Relaxed crystal structures

Bi2VO4 (I4/mmm), relaxed in r2SCAN+U+rVV10:
{"group": "I4/mmm", "cell": {"a": 3.66, "c": 15.293}, "sites": [["Bi", "4e", 0, 0, 0.3413], ["V", "2a", 0, 0, 0], ["O", "8g", 0, 0.5, 0.0791]]}

Bi2VO4 (P2/m), relaxed in r2SCAN+U+rVV10:
{"group": "P2/m", "cell": {"a": 8.316, "b": 5.998, "c": 8.489, "beta": 90.4}, "sites": [["Bi", "2m", 0.14, 0, 0.6577], ["Bi", "2m", 0.349, 0, 0.1471], ["Bi", "2n", 0.1493, 0.5, 0.3566], ["Bi", "2n", 0.3594, 0.5, 0.8458], ["V", "2i", 0, 0.263, 0], ["V", "2l", 0.5, 0.2454, 0.5], ["O", "2m", 0.0964, 0, 0.1304], ["O", "2m", 0.395, 0, 0.626], ["O", "2n", 0.1361, 0.5, 0.1078], ["O", "2n", 0.3687, 0.5, 0.5959], ["O", "4o", 0.1768, 0.2517, 0.833], ["O", "4o", 0.335, 0.2492, 0.3312]]}

Bi2VO4 (C2/c), relaxed in r2SCAN+U+rVV10:
{"group": "C2/c", "cell": {"a": 5.091, "b": 37.085, "c": 5.014, "beta": 90.54}, "sites": [["Bi", "4e", 0, 0.0415, 0.25], ["Bi", "4e", 0, 0.6159, 0.25], ["Bi", "8f", 0.2477, 0.2107, 0.4405], ["V", "4e", 0, 0.4578, 0.25], ["V", "4e", 0, 0.8845, 0.25], ["O", "8f", 0.1528, 0.4336, 0.9917], ["O", "8f", 0.1631, 0.0915, 0.4909], ["O", "8f", 0.2238, 0.1415, 0.8992], ["O", "8f", 0.24, 0.4836, 0.3837]]}

Bi2VO4 (C2/m), relaxed in r2SCAN+U+rVV10:
{"group": "C2/m", "cell": {"a": 5.175, "b": 91.488, "c": 4.945, "beta": 90.4}, "sites": [["Bi", "4g", 0, 0.1071, 0], ["Bi", "4g", 0, 0.2344, 0], ["Bi", "4g", 0, 0.3627, 0], ["Bi", "4h", 0, 0.2016, 0.5], ["Bi", "4h", 0, 0.3294, 0.5], ["Bi", "4i", 0.1799, 0, 0.2495], ["Bi", "8j", 0.1835, 0.0679, 0.2513], ["Bi", "8j", 0.1886, 0.465, 0.7521], ["V", "4g", 0, 0.1702, 0], ["V", "4g", 0, 0.2981, 0], ["V", "4h", 0, 0.1374, 0.5], ["V", "4h", 0, 0.2659, 0.5], ["V", "4h", 0, 0.3931, 0.5], ["O", "8j", 0.142, 0.2557, 0.7549], ["O", "8j", 0.1422, 0.3084, 0.2553], ["O", "8j", 0.1435, 0.1804, 0.2561], ["O", "8j", 0.1487, 0.1272, 0.7576], ["O", "8j", 0.1598, 0.3832, 0.76], ["O", "8j", 0.2229, 0.4035, 0.3508], ["O", "8j", 0.2402, 0.1475, 0.3641], ["O", "8j", 0.2442, 0.1603, 0.8621], ["O", "8j", 0.2452, 0.2758, 0.3609], ["O", "8j", 0.2448, 0.2882, 0.8614]]}

Bi2VO4 (P1), relaxed in r2SCAN+U+rVV10:
{"group": "P1", "cell": {"a": 7.212, "b": 7.236, "c": 21.85, "alpha": 90.03, "beta": 89.52, "gamma": 90.1}, "sites": [["V", "1a", 0, 0, 0], ["V", "1a", 0.5053, 0.5024, 0], ["Bi", "1a", 0.5081, 0.0022, -0.0048], ["Bi", "1a", -0.002, 0.5005, -0.0058], ["O", "1a", 0.1906, 0.9475, 0.0423], ["O", "1a", 0.8037, 0.0553, 0.0418], ["O", "1a", 0.6993, 0.4484, 0.0419], ["O", "1a", 0.3127, 0.5563, 0.0423], ["O", "1a", 0.049, 0.1956, 0.9582], ["O", "1a", 0.9457, 0.8044, 0.9578], ["O", "1a", 0.5619, 0.6974, 0.9577], ["O", "1a", 0.4579, 0.3058, 0.9586], ["V", "1a", 0.2512, 0.2505, 0.1362], ["V", "1a", 0.7487, 0.7507, 0.1364], ["Bi", "1a", 0.2479, 0.7499, 0.1315], ["Bi", "1a", 0.7489, 0.2533, 0.1324], ["O", "1a", 0.4401, 0.1995, 0.0928], ["O", "1a", 0.0646, 0.304, 0.0937], ["O", "1a", 0.9369, 0.6992, 0.0931], ["O", "1a", 0.5619, 0.8043, 0.0937], ["O", "1a", 0.2996, 0.4548, 0.1777], ["O", "1a", 0.1944, 0.0484, 0.177], ["O", "1a", 0.7999, 0.9552, 0.1775], ["O", "1a", 0.6937, 0.5486, 0.1772], ["V", "1a", 0.4959, 0.0016, 0.2591], ["V", "1a", -0.003, 0.5018, 0.2628], ["Bi", "1a", -0.0085, -0.0003, 0.2574], ["Bi", "1a", 0.4897, 0.5002, 0.2583], ["O", "1a", 0.6846, 0.9639, 0.3023], ["O", "1a", 0.3173, 0.046, 0.3054], ["O", "1a", 0.1883, 0.4647, 0.305], ["O", "1a", 0.8189, 0.5446, 0.3094], ["O", "1a", 0.5408, 0.2092, 0.2182], ["O", "1a", 0.4434, 0.7899, 0.2211], ["O", "1a", 0.0402, 0.7071, 0.2204], ["O", "1a", 0.9437, 0.2928, 0.2233], ["V", "1a", 0.256, 0.7491, 0.8665], ["V", "1a", 0.7565, 0.2514, 0.8681], ["Bi", "1a", 0.2583, 0.2491, 0.8648], ["Bi", "1a", 0.7549, 0.7517, 0.8672], ["O", "1a", 0.4552, 0.704, 0.8242], ["O", "1a", 0.0603, 0.7972, 0.8236], ["O", "1a", 0.9634, 0.1813, 0.825], ["O", "1a", 0.5515, 0.3185, 0.8247], ["O", "1a", 0.3028, 0.9389, 0.9101], ["O", "1a", 0.2062, 0.5584, 0.9101], ["O", "1a", 0.8224, 0.4563, 0.9074], ["O", "1a", 0.6863, 0.0476, 0.9072], ["V", "1a", 0.5058, 0.0145, 0.7345], ["V", "1a", 0.0146, 0.4897, 0.7391], ["Bi", "1a", 0.0062, 0.007, 0.7436], ["Bi", "1a", 0.5139, 0.4941, 0.7433], ["O", "1a", 0.7094, 0.9525, 0.7737], ["O", "1a", 0.302, 0.056, 0.7787], ["O", "1a", 0.2179, 0.4455, 0.7819], ["O", "1a", 0.8047, 0.5467, 0.7767], ["O", "1a", 0.5485, 0.213, 0.6945], ["O", "1a", 0.4579, 0.8485, 0.6856], ["O", "1a", 0.0664, 0.6599, 0.6918], ["O", "1a", 0.9773, 0.2956, 0.6968], ["Bi", "1a", 0.6057, 0.1938, 0.417], ["Bi", "1a", 0.7994, 0.5849, 0.4458], ["Bi", "1a", 1.0069, 0.9832, 0.4311], ["Bi", "1a", 0.2094, 0.3876, 0.4435], ["Bi", "1a", 0.4096, 0.7763, 0.4148], ["Bi", "1a", 0.6031, 1.1926, 0.5556], ["Bi", "1a", 0.7939, 0.5869, 0.5851], ["Bi", "1a", 1.0037, 0.9854, 0.5673], ["Bi", "1a", 0.2097, 0.3901, 0.5819], ["Bi", "1a", 0.4063, 0.7822, 0.5543]]}

Bi2VO4 (P-1), relaxed in r2SCAN+U+rVV10:
{"group": "P-1", "cell": {"a": 5.018, "b": 5.164, "c": 44.201, "alpha": 95.86, "beta": 93.44, "gamma": 89.87}, "sites": [["Bi", "2i", 0.017, 0.2784, 0.0324], ["V", "2i", 0.5173, 0.7787, 0.0328], ["O", "2i", 0.2531, 0.9022, 0.0118], ["O", "2i", 0.7593, 0.6184, 0.0118], ["O", "2i", 0.667, 0.0425, 0.0536], ["O", "2i", 0.3893, 0.5514, 0.0536], ["Bi", "2i", 0.5529, 0.3375, 0.1001], ["V", "2i", 0.0525, 0.837, 0.0997], ["O", "2i", 0.903, 0.5737, 0.0788], ["O", "2i", 0.1797, 0.0639, 0.0788], ["O", "2i", 0.3172, 0.7134, 0.1207], ["O", "2i", 0.8102, 0.9978, 0.1207], ["Bi", "2i", 0.5865, 0.8946, 0.1646], ["V", "2i", 0.0869, 0.3946, 0.1649], ["O", "2i", 0.8221, 0.5194, 0.1439], ["O", "2i", 0.3311, 0.2323, 0.1441], ["O", "2i", 0.2345, 0.6576, 0.1858], ["O", "2i", 0.9587, 0.1692, 0.1858], ["Bi", "2i", 0.125, 0.9561, 0.2331], ["V", "2i", 0.6221, 0.4522, 0.2332], ["O", "2i", 0.474, 0.1941, 0.2116], ["O", "2i", 0.7457, 0.6749, 0.2121], ["O", "2i", 0.8899, 0.3244, 0.254], ["O", "2i", 0.3795, 0.6233, 0.2542], ["Bi", "2i", 0.1591, 0.5182, 0.296], ["V", "2i", 0.6541, 1.0105, 0.2956], ["O", "2i", 0.3922, 0.1518, 0.2745], ["O", "2i", 0.9154, 0.8353, 0.2766], ["O", "2i", 0.7983, 0.2527, 0.3184], ["O", "2i", 0.5111, 0.8037, 0.3169], ["Bi", "2i", 0.0444, 0.8864, 0.3686], ["Bi", "2i", 0.5208, 0.2454, 0.3834], ["Bi", "2i", 0.1555, 0.6152, 0.4267], ["Bi", "2i", 0.6213, 0.9836, 0.4459], ["Bi", "2i", 0.2743, 0.3187, 0.4911]]}

Bi2VO4 (P21/c), relaxed in r2SCAN+U+rVV10:
{"group": "P2_1/c", "cell": {"a": 8.2, "b": 4.845, "c": 5.547, "beta": 91.01}, "sites": [["V", "2a", 0, 0, 0], ["O", "4e", 0.0769, 0.3051, 0.2048], ["O", "4e", 0.2381, 0.8623, -0.0065], ["Bi", "4e", 0.3097, 0.4704, 0.1407]]}

Bi2VO4 (P2/m), relaxed in r2SCAN+U+rVV10:
{"group": "P2/m", "cell": {"a": 6.437, "b": 7.216, "c": 21.065, "beta": 90.25}, "sites": [["Bi", "2m", 0.1097, 0, 0.2447], ["Bi", "2m", 0.1273, 0, 0.5872], ["Bi", "2n", 0.3754, 0.5, 0.5868], ["Bi", "2n", 0.3827, 0.5, 0.2447], ["Bi", "4o", 0.2486, 0.2885, 0.9415], ["Bi", "4o", 0.2555, 0.2132, 0.0828], ["V", "2m", 0.3725, 0, 0.412], ["V", "2m", 0.3773, 0, 0.757], ["V", "2n", 0.1251, 0.5, 0.4118], ["V", "2n", 0.1295, 0.5, 0.7563], ["O", "2m", 0.1915, 0, 0.6954], ["O", "2m", 0.1989, 0, 0.3492], ["O", "2m", 0.2083, 0, 0.4751], ["O", "2m", 0.2216, 0, 0.8197], ["O", "2n", 0.2872, 0.5, 0.8194], ["O", "2n", 0.2914, 0.5, 0.4749], ["O", "2n", 0.2969, 0.5, 0.3488], ["O", "2n", 0.3145, 0.5, 0.6953], ["O", "4o", 0.0388, 0.3159, 0.2458], ["O", "4o", 0.0449, 0.3181, 0.5883], ["O", "4o", 0.454, 0.1845, 0.2454], ["O", "4o", 0.4574, 0.1821, 0.5881]]}

Bi2VO4 (C2/c), relaxed in r2SCAN+U+rVV10:
{"group": "I2/a", "cell": {"a": 4.94, "b": 72.731, "c": 5.185, "beta": 89.68}, "sites": [["Bi", "4e", 0.25, 0.0208, 0], ["V", "4e", 0.75, 0.0204, 0.5], ["O", "8f", 0.6118, 0.0078, 0.2561], ["O", "8f", 0.0058, 0.0332, 0.3572], ["Bi", "4e", 0.25, 0.0597, 0.5], ["V", "4e", 0.75, 0.0601, 0], ["O", "8f", 0.4933, 0.0472, 0.1439], ["O", "8f", 0.8875, 0.0726, 0.2434], ["Bi", "4e", 0.75, 0.1017, 0.5], ["V", "4e", 0.25, 0.1015, 0], ["O", "8f", 0.1147, 0.0887, 0.7606], ["O", "8f", 0.5082, 0.1143, 0.8513], ["Bi", "4e", 0.75, 0.1396, 0], ["V", "4e", 0.25, 0.1397, 0.5], ["O", "8f", 0.9898, 0.1272, 0.6604], ["O", "8f", 0.4003, 0.1528, 0.7223], ["Bi", "8f", 0.0035, 0.1882, 0.8119], ["Bi", "8f", 0.9977, 0.2285, 0.6876]]}

Bi2VO4 (P21/c), relaxed in r2SCAN+U+rVV10:
{"group": "P2_1/c", "cell": {"a": 31.957, "b": 5.169, "c": 5.214, "beta": 92.47}, "sites": [["Bi", "4e", 0.0455, 0.0663, 0.017], ["Bi", "4e", 0.1482, 0.0071, 0.6201], ["Bi", "4e", 0.2433, 0.5099, 0.6499], ["Bi", "4e", 0.3264, 0.0062, 0.6763], ["V", "4e", 0.4135, 0.5024, 0.7292], ["V", "4e", 0.4655, 0.5031, 0.1757], ["O", "4e", 0.1516, 0.0959, 0.2216], ["O", "4e", 0.2118, 0.5429, 0.1697], ["O", "4e", 0.2849, 0.7513, 0.4171], ["O", "4e", 0.2871, 0.2511, 0.4182], ["O", "4e", 0.3617, 0.0651, 0.1889], ["O", "4e", 0.4117, 0.6641, 0.0673], ["O", "4e", 0.4387, 0.195, 0.9483], ["O", "4e", 0.479, 0.6434, 0.8251]]}
